Relaxed structures from a DFT study of interstitial H in amorphous In-Ga-Zn oxide (In:Ga:Zn = 1:4:1)

They can include metastable forms and reference structures, such as a clean host or a free molecule. Learned potentials proposed many of the starting structures, and made any amorphous part.

A periodic cell (Ga48HIn12O102Zn12, charge +1), relaxed in r2SCAN:
175
Lattice="12.8583 0 0 0 12.8583 0 0 0 12.8583" pbc="T T T"
O 0.688 7.39 0.058
Ga 6.16 10.165 0.102
O 2.628 10.884 0.079
Ga 11.828 8.158 0.151
Ga 9.672 2.383 0.266
In 1.726 12.794 0.263
Ga 6.402 6.747 0.351
Ga 3.389 5.155 0.57
O 7.933 5.587 0.566
O 7.439 11.498 0.629
O 6.026 1.239 0.654
O 10.85 6.492 0.709
O 11.207 1.531 0.81
Zn 11.653 12.351 0.833
O 6.788 8.527 0.854
O 4.212 3.486 0.966
O 1.526 2.152 1.191
Ga 5.087 12.45 1.249
Ga 9.001 11.406 1.647
O 3.448 0.412 1.681
O 8.645 2.805 1.75
O 5.142 10.58 1.658
O 2.044 8.816 1.784
O 0.498 12.215 1.845
Ga 3.193 2.282 1.935
In 12.539 2.701 1.882
O 11.765 8.795 1.994
O 5.946 6.22 2.117
Zn 7.104 1.591 2.309
Zn 7.193 4.726 2.276
O 2.955 5.704 2.34
Zn 3.563 9.779 2.305
Ga 11.279 5.994 2.41
O 10.588 11.979 2.533
O 11.121 4.16 2.583
O 8.821 9.745 2.594
Ga 0.576 8.208 2.662
O 0.18 6.383 2.843
In 6.779 8.812 2.925
O 8.235 12.818 2.994
O 5.631 0.054 3.142
O 6.394 3.181 3.117
Ga 9.504 3.493 3.222
Ga 4.472 6.5 3.159
Ga 10.352 8.931 3.196
Ga 0.294 0.032 3.48
O 10.181 7.088 3.463
O 4.597 8.334 3.493
O 11.892 1.402 3.573
Ga 1.554 5.384 3.603
Ga 10.027 0.482 3.698
O 3.646 2.466 3.744
O 0.823 3.681 3.742
O 8.476 4.868 3.818
In 3.725 0.043 3.983
O 3.356 10.753 4.104
Ga 6.949 12 4.069
Ga 5.115 3.517 4.296
O 0.65 8.828 4.34
O 1.791 0.593 4.376
O 6.306 10.292 4.399
O 9.512 2.148 4.456
O 4.662 5.284 4.531
Ga 8.77 6.497 4.497
O 7.28 7.574 4.546
Zn 1.535 10.47 4.712
Zn 1.887 2.499 4.851
O 12.811 11.688 4.868
Zn 12.019 2.81 4.985
Ga 4.632 9.588 5.042
O 2.154 6.274 5.106
O 10.601 9.356 5.065
O 9.973 12.352 5.309
Ga 11.215 11.018 5.477
O 4.514 0.472 5.917
O 10.999 4.156 5.864
O 7.23 12.48 5.861
O 5.422 3.121 6.129
In 1.115 7.843 6.128
Zn 9.4 3.046 6.232
O 9.157 6.996 6.239
In 3.88 6.075 6.347
O 12.076 7.004 6.314
O 4.512 8.152 6.32
O 12.655 1.729 6.453
Ga 10.611 8.061 6.501
O 1.625 9.887 6.563
O 2.397 2.674 6.652
O 4.529 10.693 6.678
Ga 4.04 1.991 6.806
In 7.197 7.566 6.763
Ga 5.639 12.16 6.778
Ga 8.863 12.681 6.774
In 0.375 12.711 6.923
O 5.902 5.945 7.011
O 8.262 4.307 7.148
Ga 11.744 5.304 7.073
Ga 6.454 4.192 7.235
O 11.755 11.265 7.243
O 9.304 1.456 7.474
O 0.572 4.834 7.596
Ga 2.832 10.769 7.574
O 2.244 12.478 7.717
O 2.093 7.262 7.866
O 9.019 11.262 7.944
O 6.542 9.17 7.991
In 0.65 2.777 8.088
O 3.601 4.92 8.099
Ga 4.738 8.709 8.114
O 10.54 8.746 8.205
O 10.645 5.901 8.424
Ga 10.651 10.552 8.517
O 6.289 12.366 8.472
O 4.375 1.878 8.6
Ga 1.92 5.488 8.684
Ga 9 5.166 8.775
O 7.738 6.605 8.78
O 11.561 3.183 8.942
O 3.319 9.6 8.92
Ga 10.072 2.148 9.008
O 5.956 4.03 9.086
O 0.473 0.863 9.16
In 7.425 10.677 9.229
Zn 5.861 5.972 9.272
Ga 4.008 3.557 9.37
O 4.614 7.377 9.423
Ga 5.242 0.569 9.594
O 8.922 3.479 9.632
O 2.019 3.57 9.585
Ga 1.946 8.255 9.582
Ga 2.076 0.007 9.705
In 11.347 7.399 9.836
O 0.177 8.798 9.815
O 3.873 12.279 9.781
O 11.011 10.97 10.248
O 1.544 11.168 10.228
O 10.629 0.941 10.328
Zn 7.239 3.067 10.346
O 1.994 6.443 10.263
Ga 7.999 7.466 10.448
O 8.311 9.245 10.456
O 7.988 12.028 10.731
Ga 12.456 1.091 10.84
Zn 11.57 3.97 10.779
O 9.305 6.202 10.776
O 6.187 1.451 10.873
O 12.207 5.769 10.869
Ga 12.781 10.588 10.866
In 3.663 10.729 11.13
O 3.967 3.24 11.214
O 6.463 6.905 11.306
Ga 4.571 7.743 11.264
Ga 9.639 12.622 11.347
O 2.237 1.055 11.364
Ga 1.961 2.969 11.421
O 2.803 8.661 11.356
O 5.357 9.459 11.419
O 0.069 2.73 11.503
O 10.683 8.316 11.615
Zn 9.736 9.928 11.57
Ga 0.931 6.04 11.713
O 12.687 12.491 11.933
Ga 6.995 0.112 12.127
O 6.683 3.774 12.054
O 10.195 3.895 12.238
O 5.317 11.948 12.243
O 8.672 1.072 12.316
Ga 5.273 2.655 12.432
O 1.873 4.634 12.499
Ga 9.585 5.611 12.514
O 12.823 9.819 12.54
H 7.208 4.406 12.613
O 4.422 6.526 12.726
Ga 1.691 9.173 12.845
O 10.038 11.426 12.787

A periodic cell (Ga48HIn12O102Zn12, charge +1), relaxed in HSE06:
175
Lattice="12.8583 0 0 0 12.8583 0 0 0 12.8583" pbc="T T T"
O 0.686 7.384 0.054
Ga 11.83 8.146 0.144
Ga 6.144 10.172 0.125
O 2.606 10.898 0.053
Ga 9.668 2.39 0.266
In 1.71 12.795 0.261
Ga 6.396 6.758 0.36
Ga 3.389 5.155 0.573
O 7.918 5.59 0.556
O 7.439 11.492 0.631
O 6.017 1.24 0.652
O 10.836 6.49 0.714
O 11.205 1.555 0.81
Zn 11.641 12.376 0.829
O 6.766 8.536 0.889
O 4.195 3.478 0.954
O 1.51 2.17 1.22
Ga 5.067 12.462 1.241
Ga 8.998 11.402 1.645
O 3.436 0.421 1.673
O 5.112 10.603 1.653
O 8.652 2.809 1.753
O 2.046 8.819 1.767
O 0.485 12.243 1.843
Ga 3.182 2.283 1.939
In 12.53 2.692 1.905
O 11.773 8.78 1.991
O 5.935 6.21 2.114
Zn 7.099 1.599 2.305
Zn 7.197 4.733 2.278
O 2.957 5.698 2.346
Zn 3.567 9.761 2.329
Ga 11.287 5.995 2.406
O 10.566 12.004 2.522
O 11.129 4.162 2.587
Ga 0.587 8.197 2.648
O 8.836 9.741 2.595
O 0.189 6.375 2.836
In 6.794 8.812 2.946
O 8.219 12.817 3.006
O 5.614 0.053 3.144
O 6.403 3.188 3.127
Ga 9.509 3.498 3.219
Ga 4.474 6.495 3.161
Ga 10.365 8.927 3.193
Ga 0.295 0.041 3.483
O 10.195 7.089 3.468
O 4.606 8.327 3.501
O 11.891 1.404 3.581
Ga 1.555 5.38 3.612
Ga 10.011 0.487 3.701
O 3.653 2.478 3.739
O 0.823 3.684 3.777
O 8.496 4.884 3.804
In 3.725 0.03 3.985
O 3.353 10.747 4.117
Ga 6.933 12.009 4.073
O 1.807 0.596 4.346
Ga 5.117 3.52 4.294
O 0.687 8.8 4.327
O 9.512 2.154 4.449
O 6.298 10.296 4.388
O 4.662 5.285 4.535
Ga 8.782 6.504 4.497
O 7.296 7.581 4.555
Zn 1.525 10.459 4.723
Zn 1.909 2.489 4.859
O 12.819 11.698 4.871
Zn 12.04 2.823 4.993
Ga 4.631 9.584 5.046
O 2.16 6.261 5.115
O 10.633 9.364 5.057
O 9.968 12.35 5.306
Ga 11.222 11.032 5.472
O 4.517 0.465 5.916
O 11.004 4.149 5.887
O 7.223 12.466 5.87
O 5.432 3.125 6.125
In 1.122 7.827 6.122
Zn 9.4 3.044 6.236
O 9.164 7.019 6.234
In 3.89 6.078 6.343
O 12.085 7.002 6.319
O 4.495 8.152 6.324
O 12.694 1.731 6.454
Ga 10.629 8.067 6.492
O 1.616 9.862 6.565
O 2.417 2.666 6.662
O 4.521 10.687 6.678
Ga 4.059 1.989 6.802
In 7.215 7.562 6.775
Ga 5.631 12.149 6.783
Ga 8.862 12.678 6.771
O 5.911 5.955 7.004
In 0.364 12.721 6.958
Ga 11.746 5.306 7.083
Ga 6.455 4.201 7.233
O 8.259 4.309 7.15
O 11.747 11.285 7.237
O 9.31 1.447 7.476
O 0.567 4.831 7.616
Ga 2.818 10.748 7.569
O 2.226 12.449 7.725
O 2.088 7.261 7.864
O 9.023 11.263 7.943
O 6.545 9.164 7.98
In 0.654 2.782 8.093
O 3.61 4.927 8.093
Ga 4.74 8.708 8.111
O 10.565 8.751 8.192
O 10.646 5.905 8.431
Ga 10.656 10.551 8.508
O 6.265 12.334 8.482
O 4.406 1.876 8.589
Ga 1.93 5.492 8.675
Ga 9.002 5.165 8.776
O 7.739 6.599 8.786
O 11.562 3.169 8.945
O 3.321 9.595 8.915
Ga 10.071 2.144 9.013
O 5.952 4.039 9.077
O 0.476 0.865 9.156
In 7.439 10.676 9.22
Zn 5.859 5.98 9.261
Ga 4.01 3.547 9.357
O 4.624 7.391 9.431
Ga 5.238 0.56 9.6
O 8.914 3.473 9.618
O 2.034 3.563 9.571
Ga 1.948 8.25 9.579
Ga 2.064 12.853 9.717
In 11.356 7.399 9.837
O 0.18 8.784 9.813
O 3.859 12.291 9.81
O 11.024 10.956 10.233
O 1.534 11.159 10.222
O 10.625 0.936 10.331
Zn 7.227 3.07 10.34
O 1.992 6.441 10.253
O 8.31 9.242 10.437
Ga 7.996 7.465 10.45
O 7.989 12.024 10.73
Ga 12.457 1.092 10.837
Zn 11.574 3.977 10.782
O 9.295 6.205 10.781
O 6.191 1.44 10.869
O 12.212 5.776 10.868
Ga 12.781 10.569 10.857
In 3.659 10.729 11.133
O 3.969 3.211 11.198
O 6.463 6.93 11.32
Ga 4.57 7.748 11.271
O 2.212 1.054 11.37
Ga 1.964 2.969 11.405
O 2.799 8.661 11.351
Ga 9.627 12.633 11.357
O 0.075 2.733 11.479
O 5.336 9.463 11.452
Zn 9.747 9.928 11.548
O 10.69 8.312 11.608
Ga 0.938 6.041 11.705
O 12.684 12.499 11.931
Ga 6.991 0.107 12.128
O 6.676 3.769 12.052
O 10.18 3.898 12.232
O 5.322 11.952 12.247
O 8.665 1.074 12.324
Ga 5.267 2.653 12.43
O 1.889 4.638 12.478
Ga 9.573 5.611 12.515
O 12.822 9.805 12.529
H 7.187 4.412 12.602
O 4.423 6.522 12.723
Ga 1.69 9.18 12.837
O 10.03 11.429 12.778

A periodic cell (Ga48HIn12O102Zn12, net moment 1 μB), relaxed in r2SCAN:
175
Lattice="12.8583 0 0 0 12.8583 0 0 0 12.8583" pbc="T T T"
O 0.739 7.429 0.038
O 2.625 10.929 0.05
Ga 11.862 8.162 0.142
Ga 6.151 10.167 0.123
Ga 9.699 2.416 0.258
In 1.708 12.825 0.267
Ga 6.511 6.727 0.356
Ga 3.401 5.17 0.569
O 7.454 11.478 0.614
O 6.014 1.197 0.694
O 8.16 5.851 0.706
O 11.005 6.465 0.663
Zn 11.651 12.388 0.82
O 11.2 1.564 0.873
O 6.739 8.526 0.892
O 4.137 3.467 0.988
O 1.483 2.1 1.189
Ga 5.044 12.451 1.254
Zn 7.045 4.3 1.475
Ga 9.013 11.387 1.617
O 3.428 0.417 1.72
O 8.611 2.852 1.707
O 5.129 10.602 1.666
O 2.026 8.882 1.791
O 0.491 12.173 1.83
Ga 3.127 2.293 1.987
In 12.539 2.736 1.971
O 5.911 5.968 1.958
O 11.759 8.783 2.003
O 2.973 5.786 2.309
Zn 3.597 9.737 2.332
Zn 7.075 1.525 2.357
Ga 11.294 5.989 2.396
O 10.589 11.954 2.503
O 11.054 4.175 2.586
O 8.834 9.733 2.585
Ga 0.58 8.22 2.667
O 0.183 6.401 2.865
In 6.837 8.801 2.946
O 8.242 12.805 2.99
O 6.461 3.194 3.054
Ga 4.575 6.463 3.083
O 5.644 0.035 3.17
Ga 9.4 3.54 3.204
Ga 10.338 8.877 3.195
O 10.102 7.027 3.415
Ga 0.335 -0.001 3.464
O 4.663 8.304 3.458
O 11.926 1.348 3.581
O 0.957 3.694 3.575
Ga 1.605 5.416 3.567
Ga 10.042 0.456 3.657
O 3.692 2.463 3.772
In 3.744 0.077 4.012
O 3.396 10.748 4.117
Ga 6.969 11.984 4.083
Ga 5.195 3.542 4.251
O 0.675 8.826 4.349
O 1.802 0.605 4.371
O 9.611 2.138 4.41
O 8.572 4.638 4.369
O 6.356 10.27 4.412
O 4.67 5.285 4.493
Ga 8.73 6.409 4.506
O 7.25 7.494 4.523
Zn 1.574 10.46 4.713
Zn 1.814 2.528 4.844
O 12.836 11.664 4.856
O 10.614 9.338 5.045
Ga 4.673 9.591 5.043
Zn 11.693 2.548 5.13
O 2.148 6.264 5.12
O 9.993 12.351 5.292
Ga 11.227 11.006 5.448
O 4.525 0.523 5.938
O 11.035 4.13 5.924
O 7.247 12.501 5.858
O 5.461 3.171 6.124
Zn 9.226 3.34 6.064
In 1.122 7.843 6.137
O 9.149 7.035 6.223
In 3.901 6.078 6.308
O 12.081 7.009 6.34
O 4.503 8.178 6.314
O 12.692 1.671 6.473
Ga 10.612 8.061 6.506
O 2.381 2.691 6.629
O 1.639 9.908 6.574
O 4.566 10.73 6.664
Ga 4.05 2.071 6.787
In 7.214 7.541 6.804
Ga 5.652 12.215 6.788
Ga 8.889 12.76 6.756
In 0.406 12.658 6.939
O 5.882 5.969 7.026
Ga 11.746 5.299 7.108
O 11.765 11.237 7.218
Ga 6.426 4.23 7.323
O 8.227 4.38 7.29
O 9.28 1.566 7.388
O 0.578 4.853 7.627
Ga 2.874 10.785 7.558
O 2.28 12.489 7.719
O 2.103 7.29 7.877
O 9.035 11.338 7.942
O 6.565 9.203 7.971
In 0.652 2.791 8.081
O 3.6 4.91 8.055
Ga 4.766 8.721 8.11
O 10.523 8.768 8.203
O 10.633 5.932 8.433
Ga 10.644 10.574 8.501
O 6.3 12.42 8.478
O 4.391 1.94 8.585
Ga 1.944 5.508 8.684
O 7.7 6.635 8.826
O 11.54 3.201 8.923
Ga 8.994 5.204 8.885
O 3.355 9.632 8.914
Ga 10.011 2.208 8.958
O 0.485 0.869 9.14
O 5.982 4.041 9.177
In 7.436 10.722 9.21
Ga 4.023 3.605 9.4
O 4.645 7.428 9.439
Zn 5.845 5.962 9.46
Ga 5.269 0.653 9.599
O 2.026 3.593 9.591
Ga 1.959 8.285 9.58
Ga 2.096 0.033 9.703
O 8.896 3.501 9.726
In 11.368 7.424 9.827
O 0.186 8.824 9.805
O 3.902 12.346 9.794
O 11.029 10.985 10.225
O 1.553 11.192 10.207
O 10.6 0.963 10.271
O 2.016 6.471 10.261
O 8.332 9.292 10.444
Ga 8.021 7.516 10.46
Zn 7.286 3.249 10.688
H 4.429 5.226 10.732
O 7.976 12.062 10.729
Ga 12.429 1.101 10.791
Zn 11.571 3.992 10.755
O 12.235 5.788 10.846
O 9.323 6.224 10.756
O 6.202 1.49 10.919
Ga 12.794 10.621 10.858
In 3.687 10.771 11.117
O 3.933 3.16 11.232
O 6.501 6.934 11.335
Ga 4.553 7.779 11.285
O 2.802 8.717 11.34
Ga 9.623 12.666 11.329
O 2.213 1.063 11.361
Ga 1.934 2.974 11.422
O 5.366 9.474 11.431
O 0.047 2.732 11.467
O 10.688 8.322 11.62
Zn 9.776 9.956 11.551
Ga 0.952 6.056 11.711
O 12.663 12.516 11.909
Ga 6.984 0.126 12.139
O 10.217 3.925 12.231
O 8.678 1.099 12.333
O 5.314 11.951 12.251
O 6.633 3.816 12.406
Ga 5.251 2.64 12.471
O 1.869 4.638 12.498
Ga 9.641 5.658 12.514
O 12.821 9.842 12.532
O 4.38 6.55 12.684
Ga 1.702 9.222 12.841
O 10.044 11.459 12.758

A periodic cell (Ga48HIn12O102Zn12, net moment 1 μB), relaxed in HSE06:
175
Lattice="12.8583 0 0 0 12.8583 0 0 0 12.8583" pbc="T T T"
O 0.736 7.426 0.032
O 2.604 10.943 0.027
Ga 11.863 8.153 0.134
Ga 6.138 10.173 0.141
Ga 9.696 2.424 0.265
In 1.693 12.829 0.268
Ga 6.522 6.745 0.36
Ga 3.398 5.164 0.567
O 7.453 11.476 0.617
O 6.004 1.195 0.688
O 8.156 5.857 0.7
O 10.992 6.47 0.667
Zn 11.641 12.413 0.817
O 11.199 1.589 0.884
O 6.73 8.536 0.922
O 4.119 3.455 0.974
O 1.469 2.098 1.218
Ga 5.03 12.457 1.246
Zn 7.037 4.301 1.463
Ga 9.009 11.383 1.612
O 3.422 0.418 1.716
O 8.614 2.863 1.712
O 5.105 10.617 1.659
O 2.03 8.883 1.774
O 0.479 12.19 1.829
O 5.895 5.966 1.936
Ga 3.12 2.286 1.988
In 12.538 2.732 2.001
O 11.767 8.772 2
O 2.977 5.781 2.309
Zn 7.063 1.531 2.353
Ga 11.303 5.994 2.393
Zn 3.601 9.723 2.354
O 10.568 11.975 2.491
O 11.062 4.182 2.583
O 8.846 9.731 2.586
Ga 0.591 8.215 2.652
O 0.193 6.4 2.855
In 6.851 8.803 2.964
O 8.229 12.809 3.003
O 6.463 3.201 3.059
Ga 4.579 6.461 3.076
O 5.632 0.034 3.173
Ga 9.413 3.545 3.202
Ga 10.349 8.876 3.191
O 10.114 7.031 3.417
Ga 0.337 0.003 3.466
O 4.675 8.298 3.462
O 11.926 1.343 3.592
O 0.961 3.699 3.588
Ga 1.609 5.415 3.568
Ga 10.028 0.456 3.659
O 3.698 2.47 3.765
In 3.745 0.067 4.011
O 3.394 10.743 4.127
Ga 6.956 11.993 4.087
Ga 5.194 3.546 4.249
O 1.816 0.608 4.339
O 0.71 8.801 4.337
O 9.62 2.143 4.405
O 8.598 4.65 4.365
O 6.348 10.275 4.402
O 4.676 5.29 4.489
Ga 8.742 6.419 4.507
O 7.267 7.502 4.526
Zn 1.567 10.451 4.726
Zn 1.832 2.523 4.842
O 12.845 11.671 4.861
O 10.643 9.346 5.037
Ga 4.673 9.588 5.046
O 2.157 6.249 5.125
Zn 11.675 2.523 5.16
O 9.99 12.35 5.291
Ga 11.236 11.02 5.445
O 4.529 0.519 5.934
O 11.039 4.122 5.947
O 7.241 12.488 5.867
O 5.46 3.182 6.124
Zn 9.218 3.371 6.057
In 1.132 7.826 6.127
O 9.156 7.06 6.217
In 3.914 6.08 6.299
O 12.089 7.008 6.342
O 4.484 8.18 6.316
O 12.712 1.664 6.484
Ga 10.63 8.068 6.498
O 2.39 2.678 6.634
O 1.633 9.882 6.576
O 4.559 10.726 6.662
Ga 4.06 2.068 6.782
In 7.232 7.539 6.817
Ga 5.645 12.206 6.79
Ga 8.887 12.758 6.755
O 5.892 5.985 7.015
In 0.396 12.663 6.979
Ga 11.75 5.303 7.114
O 11.758 11.253 7.214
Ga 6.416 4.244 7.328
O 8.215 4.383 7.299
O 9.282 1.554 7.395
O 0.574 4.848 7.643
Ga 2.864 10.763 7.553
O 2.265 12.46 7.727
O 2.093 7.288 7.874
O 9.038 11.336 7.94
O 3.608 4.919 8.049
O 6.565 9.196 7.965
In 0.654 2.793 8.084
Ga 4.766 8.713 8.108
O 10.546 8.771 8.19
O 10.638 5.934 8.44
Ga 10.648 10.571 8.493
O 6.277 12.39 8.486
O 4.418 1.936 8.574
Ga 1.954 5.511 8.672
O 7.711 6.638 8.829
O 11.544 3.185 8.931
Ga 8.999 5.204 8.889
O 3.356 9.624 8.909
Ga 10.011 2.205 8.96
O 0.49 0.869 9.139
O 5.967 4.06 9.176
In 7.448 10.723 9.202
Ga 4.023 3.595 9.386
O 4.649 7.433 9.446
Zn 5.863 5.981 9.465
Ga 5.263 0.641 9.6
O 2.038 3.584 9.574
Ga 1.958 8.281 9.575
Ga 2.086 0.021 9.719
O 8.89 3.499 9.716
In 11.38 7.423 9.827
O 0.187 8.812 9.802
O 3.889 12.351 9.819
O 11.04 10.973 10.211
O 1.543 11.183 10.203
O 10.597 0.959 10.275
O 2.011 6.468 10.25
O 8.329 9.294 10.43
Ga 8.026 7.519 10.463
Zn 7.273 3.238 10.675
O 7.975 12.06 10.729
Ga 12.429 1.101 10.788
Zn 11.578 3.995 10.761
H 4.43 5.242 10.837
O 12.237 5.795 10.849
O 9.317 6.225 10.761
Ga 12.793 10.605 10.85
O 6.199 1.478 10.913
In 3.684 10.771 11.124
O 3.936 3.155 11.216
O 6.508 6.954 11.345
Ga 4.541 7.782 11.287
O 2.794 8.719 11.335
Ga 9.609 12.68 11.337
O 2.197 1.061 11.369
O 0.057 2.731 11.448
Ga 1.94 2.973 11.404
O 5.342 9.473 11.463
Zn 9.787 9.959 11.529
O 10.694 8.32 11.61
Ga 0.958 6.058 11.703
O 12.66 12.524 11.909
Ga 6.978 0.123 12.139
O 10.205 3.927 12.228
O 8.672 1.106 12.34
O 5.318 11.949 12.252
O 6.627 3.803 12.4
Ga 5.242 2.639 12.463
O 1.877 4.638 12.481
Ga 9.637 5.658 12.514
O 12.818 9.831 12.52
O 4.37 6.536 12.663
O 10.035 11.465 12.748
Ga 1.698 9.229 12.833

A periodic cell (Ga48HIn12O102Zn12, charge -1), relaxed in r2SCAN:
175
Lattice="12.8583 0 0 0 12.8583 0 0 0 12.8583" pbc="T T T"
O 0.736 7.412 0.034
O 2.626 10.916 0.037
Ga 11.858 8.155 0.144
Ga 6.142 10.168 0.117
Ga 9.722 2.398 0.245
In 1.703 12.792 0.293
Ga 6.496 6.743 0.365
Ga 3.426 5.2 0.559
O 7.452 11.472 0.632
O 6.053 1.179 0.695
O 8.148 5.847 0.695
O 10.988 6.472 0.675
Zn 11.637 12.375 0.845
O 11.226 1.561 0.881
O 6.758 8.539 0.89
O 4.172 3.509 1.004
O 1.499 2.107 1.174
Ga 5.067 12.452 1.247
Zn 7.04 4.293 1.443
Ga 9.018 11.379 1.625
O 3.447 0.429 1.683
O 8.626 2.841 1.69
O 5.123 10.605 1.661
O 2.027 8.882 1.784
O 0.487 12.159 1.852
Ga 3.151 2.305 1.96
In 12.555 2.744 1.963
O 5.923 5.975 1.968
O 11.759 8.785 2.007
O 2.961 5.815 2.291
Zn 3.593 9.744 2.335
Zn 7.1 1.523 2.354
Ga 11.29 5.991 2.403
O 10.588 11.962 2.525
O 11.062 4.175 2.587
O 8.844 9.734 2.6
Ga 0.581 8.224 2.664
O 0.18 6.406 2.864
In 6.843 8.806 2.947
O 6.477 3.193 3.037
O 8.243 12.806 3.008
Ga 4.568 6.474 3.067
O 5.642 0.038 3.181
Ga 9.397 3.545 3.19
Ga 10.346 8.877 3.209
O 10.109 7.031 3.429
Ga 0.328 0.005 3.48
O 4.664 8.314 3.454
O 11.931 1.363 3.584
O 0.965 3.702 3.569
Ga 1.612 5.427 3.557
Ga 10.042 0.465 3.674
O 3.707 2.459 3.751
In 3.758 0.104 4.04
O 3.393 10.763 4.111
Ga 6.966 11.995 4.103
Ga 5.214 3.54 4.24
O 1.81 0.618 4.343
O 8.576 4.647 4.35
O 0.672 8.839 4.343
O 9.608 2.148 4.406
O 4.639 5.268 4.448
O 6.36 10.278 4.408
Ga 8.723 6.415 4.511
O 7.26 7.515 4.521
Zn 1.571 10.473 4.712
Zn 1.843 2.535 4.826
O 12.834 11.681 4.881
Ga 4.678 9.605 5.044
Zn 11.74 2.59 5.113
O 2.155 6.286 5.097
O 10.624 9.343 5.057
O 9.985 12.352 5.302
Ga 11.227 11.012 5.466
O 11.06 4.16 5.901
O 7.232 12.525 5.878
O 4.51 0.587 5.976
O 5.491 3.188 6.106
Zn 9.266 3.33 6.061
In 1.131 7.842 6.129
O 9.154 7.044 6.224
In 3.927 6.072 6.275
O 4.476 8.196 6.313
O 12.09 7.015 6.354
O 12.687 1.695 6.477
Ga 10.619 8.059 6.519
O 2.368 2.669 6.617
O 1.632 9.903 6.565
O 4.562 10.77 6.631
Ga 4.069 2.163 6.843
In 7.23 7.537 6.843
Ga 5.629 12.266 6.812
Ga 8.883 12.769 6.766
O 5.922 5.962 6.914
In 0.373 12.687 6.985
Ga 11.763 5.295 7.129
O 11.745 11.243 7.242
Ga 6.465 4.252 7.312
O 8.277 4.388 7.261
O 9.313 1.561 7.4
Ga 2.88 10.774 7.529
O 0.605 4.876 7.627
O 2.268 12.469 7.715
O 3.594 4.875 7.949
O 2.104 7.328 7.881
O 9.007 11.337 7.938
O 6.548 9.215 7.962
In 0.696 2.815 8.085
Ga 4.757 8.693 8.119
O 10.495 8.773 8.211
O 10.632 5.944 8.432
Ga 10.611 10.575 8.514
O 6.242 12.427 8.519
O 4.38 2.03 8.634
Ga 2.004 5.519 8.664
O 7.676 6.598 8.828
O 11.567 3.242 8.885
Ga 8.994 5.19 8.87
O 3.37 9.661 8.913
Ga 10.066 2.203 8.965
O 0.457 0.867 9.102
O 6.109 3.985 9.13
In 7.406 10.731 9.214
O 4.662 7.415 9.434
Ga 5.227 0.725 9.632
O 2.049 3.619 9.623
Ga 4.07 3.717 9.565
Zn 5.778 5.856 9.635
Ga 1.914 8.307 9.57
O 8.958 3.501 9.735
Ga 2.054 12.856 9.673
In 11.344 7.42 9.844
O 0.138 8.837 9.806
O 3.862 12.415 9.863
O 1.973 6.497 10.237
O 10.965 10.995 10.247
O 1.509 11.164 10.192
O 10.664 0.981 10.285
Ga 7.991 7.489 10.442
O 8.289 9.267 10.434
H 4.32 5.092 10.466
Zn 7.308 3.22 10.649
Zn 11.556 3.997 10.737
O 8.043 12.013 10.741
Ga 12.523 1.099 10.841
O 9.325 6.232 10.758
O 6.302 1.454 10.904
O 12.206 5.794 10.883
Ga 12.749 10.633 10.884
In 3.685 10.77 11.099
O 1.929 0.99 11.334
O 3.885 2.752 11.277
O 6.489 6.909 11.345
Ga 4.523 7.769 11.273
O 2.782 8.722 11.316
Ga 9.714 12.62 11.308
Ga 1.941 2.941 11.434
O 5.348 9.462 11.434
O 0.035 2.776 11.482
O 10.675 8.334 11.633
Zn 9.694 9.929 11.577
Ga 0.954 6.039 11.696
O 12.58 12.461 11.926
Ga 7.04 0.103 12.123
O 10.22 3.924 12.242
O 5.341 11.941 12.238
O 8.746 1.04 12.343
O 6.621 3.798 12.376
Ga 5.259 2.601 12.487
O 1.922 4.643 12.469
Ga 9.636 5.656 12.512
O 12.822 9.825 12.543
O 4.377 6.632 12.741
Ga 1.701 9.202 12.831
O 10.042 11.407 12.791
